Relaxed structures: P63/mmc Be(0001) on Fm-3m TiN(100)

12 cells of Be(0001) on 6 of TiN(100), with [11-20] along [01-3]; the film is strained by +4.1% and −2.8% in the plane and +0.0% along its normal. The learned potential PET-MAD placed the film on the substrate, for up to three pairs of terminations. DFT then relaxed up to 6 Å on each side of the interface, with the rest of the substrate held and the rest of the film rigid, and the same atoms of each slab alone.

The interface (Be72N36Ti36), relaxed in r2SCAN+rVV10:
144
Lattice="2.9929 5.9858 0 -5.9858 5.9858 0 0 0 35.84" pbc="T T F"
N -2.991 2.993 6.863
N 0.001 2.993 6.863
N -5.984 5.985 6.863
N -2.991 5.985 6.863
N 0.001 5.985 6.863
N -2.991 8.978 6.863
Ti -1.496 4.487 7.046
Ti 1.496 4.487 7.046
Ti -4.489 7.48 7.046
Ti -1.496 7.48 7.046
Ti 1.496 7.48 7.046
Ti -1.496 10.473 7.046
Ti -0.002 2.991 9.047
N -1.497 4.488 9.027
N 1.496 4.488 9.027
Ti -2.995 5.984 9.047
Ti -0.002 5.984 9.047
Ti 2.991 5.984 9.047
N -4.49 7.481 9.027
N -1.497 7.48 9.027
N 1.496 7.481 9.027
Ti -2.995 8.977 9.047
Ti -0.002 8.977 9.047
N -1.497 10.473 9.027
Ti -1.499 4.489 11.127
Ti 1.494 4.489 11.127
Ti -4.492 7.482 11.127
Ti -1.499 7.482 11.127
Ti 1.494 7.482 11.127
Ti -1.499 10.475 11.127
N 0 2.992 11.156
N -2.993 5.984 11.156
N 0 5.984 11.156
N 2.992 5.984 11.156
N -2.993 8.977 11.156
N 0 8.977 11.156
N -1.494 1.5 13.23
N -1.499 7.484 13.233
N -1.498 10.475 13.237
Ti -2.998 2.998 13.259
Ti -0.001 2.992 13.266
N -1.494 4.488 13.253
N 1.494 4.485 13.255
Ti -2.992 5.984 13.282
Ti 0 5.995 13.277
N -4.489 7.487 13.257
Ti -2.992 8.976 13.262
Ti -2.99 11.966 13.276
Ti -1.49 1.513 15.353
N -2.986 3.005 15.4
N 0.006 2.997 15.424
Ti -1.48 4.485 15.399
Ti 1.5 4.474 15.406
N -2.99 5.984 15.397
N -0.001 5.996 15.38
Ti -4.497 7.49 15.405
Ti -1.507 7.506 15.357
N -3.002 8.978 15.422
Ti -1.501 10.467 15.368
N -2.992 11.967 15.387
N -1.489 1.511 17.384
Ti 0.008 6.102 17.427
N -1.495 7.499 17.398
N -1.502 10.471 17.411
N -1.452 4.526 17.49
N 1.474 4.503 17.482
Ti -2.987 5.963 17.469
N -4.497 7.44 17.494
Ti -3.004 11.932 17.463
Ti -0.044 2.947 17.619
Ti -3.013 3.015 17.596
Ti -2.916 8.952 17.648
Be -1.223 4.728 19.225
Be 1.345 4.689 19.195
Be -4.571 7.182 19.215
Be -0.777 0.854 19.968
Be -3.286 4.864 20.041
Be -0.076 6.777 20.015
Be -2.387 6.889 19.986
Be -1.293 8.858 20.029
Be -2.528 10.912 19.999
Be -2.067 2.837 20.067
Be 0.183 2.909 20.094
Be -3.499 8.888 20.112
Be -0.957 2.144 21.82
Be -2.235 4.13 21.845
Be -0.018 4.186 21.841
Be -3.487 6.14 21.829
Be -1.255 6.11 21.774
Be 1.008 6.142 21.822
Be -4.712 8.139 21.799
Be -2.478 8.129 21.846
Be -0.227 8.105 21.825
Be -3.793 10.192 21.777
Be -1.513 10.163 21.774
Be -5.744 6.149 21.869
Be -0.865 0.873 23.636
Be -2.082 2.849 23.634
Be -3.346 4.844 23.638
Be -1.112 4.856 23.596
Be 1.154 4.857 23.595
Be -2.337 6.847 23.629
Be -4.584 6.86 23.583
Be -3.594 8.856 23.639
Be -1.343 8.853 23.616
Be -2.589 10.832 23.638
Be 0.16 2.86 23.652
Be -0.114 6.848 23.651
Be -0.987 2.162 25.427
Be -2.234 4.157 25.427
Be 0.01 4.157 25.427
Be -5.726 6.153 25.427
Be -3.481 6.153 25.427
Be -1.237 6.153 25.427
Be 1.008 6.153 25.427
Be -4.728 8.148 25.427
Be -2.484 8.148 25.427
Be -0.239 8.148 25.427
Be -3.731 10.143 25.427
Be -1.486 10.143 25.427
Be -0.848 0.862 27.212
Be -2.095 2.857 27.212
Be 0.15 2.857 27.212
Be -3.342 4.852 27.212
Be -1.097 4.852 27.212
Be 1.147 4.852 27.212
Be -4.589 6.847 27.212
Be -2.344 6.847 27.212
Be -0.1 6.847 27.212
Be -3.591 8.843 27.212
Be -1.347 8.843 27.212
Be -2.594 10.838 27.212
Be -0.985 2.162 29.037
Be -2.233 4.157 29.037
Be 0.012 4.157 29.037
Be -5.724 6.153 29.037
Be -3.48 6.153 29.037
Be -1.235 6.153 29.037
Be 1.01 6.153 29.037
Be -4.727 8.148 29.037
Be -2.482 8.148 29.037
Be -0.237 8.148 29.037
Be -3.729 10.143 29.037
Be -1.484 10.143 29.037

The strained slab of P63/mmc Be(0001) alone (Be72), relaxed in r2SCAN+rVV10:
72
Lattice="2.9929 5.9858 0 -5.9858 5.9858 0 0 0 22.4" pbc="T T F"
Be -0.831 0.883 6.665
Be -2.078 2.878 6.665
Be 0.167 2.878 6.665
Be -3.325 4.873 6.665
Be -1.08 4.873 6.665
Be 1.165 4.873 6.665
Be -4.572 6.868 6.665
Be -2.327 6.868 6.665
Be -0.082 6.868 6.665
Be -3.574 8.864 6.665
Be -1.329 8.864 6.665
Be -2.576 10.859 6.665
Be -0.993 2.16 8.482
Be -2.24 4.155 8.482
Be 0.005 4.155 8.482
Be -5.732 6.151 8.482
Be -3.487 6.151 8.482
Be -1.242 6.15 8.482
Be 1.002 6.151 8.482
Be -4.734 8.146 8.482
Be -2.49 8.146 8.482
Be -0.245 8.146 8.482
Be -3.737 10.141 8.482
Be -1.492 10.141 8.482
Be -0.834 0.881 10.284
Be -2.081 2.877 10.284
Be 0.164 2.877 10.284
Be -3.328 4.872 10.284
Be -1.083 4.872 10.284
Be 1.161 4.872 10.284
Be -4.575 6.867 10.284
Be -2.33 6.867 10.284
Be -0.086 6.867 10.284
Be -3.577 8.862 10.284
Be -1.333 8.862 10.284
Be -2.58 10.858 10.284
Be -0.981 2.173 12.088
Be -2.228 4.168 12.088
Be 0.017 4.168 12.088
Be -5.719 6.163 12.088
Be -3.475 6.163 12.088
Be -1.23 6.163 12.088
Be 1.015 6.163 12.088
Be -4.722 8.158 12.088
Be -2.477 8.158 12.088
Be -0.233 8.158 12.088
Be -3.724 10.154 12.088
Be -1.479 10.154 12.088
Be -0.841 0.872 13.872
Be -2.088 2.867 13.872
Be 0.156 2.867 13.872
Be -3.335 4.863 13.872
Be -1.091 4.863 13.872
Be 1.154 4.863 13.872
Be -4.582 6.858 13.872
Be -2.338 6.858 13.872
Be -0.093 6.858 13.872
Be -3.585 8.853 13.872
Be -1.34 8.853 13.872
Be -2.587 10.848 13.872
Be -0.979 2.173 15.698
Be -2.226 4.168 15.698
Be 0.019 4.168 15.698
Be -5.718 6.163 15.698
Be -3.473 6.163 15.698
Be -1.228 6.163 15.698
Be 1.016 6.163 15.698
Be -4.72 8.158 15.698
Be -2.475 8.158 15.698
Be -0.231 8.158 15.698
Be -3.722 10.154 15.698
Be -1.478 10.154 15.698
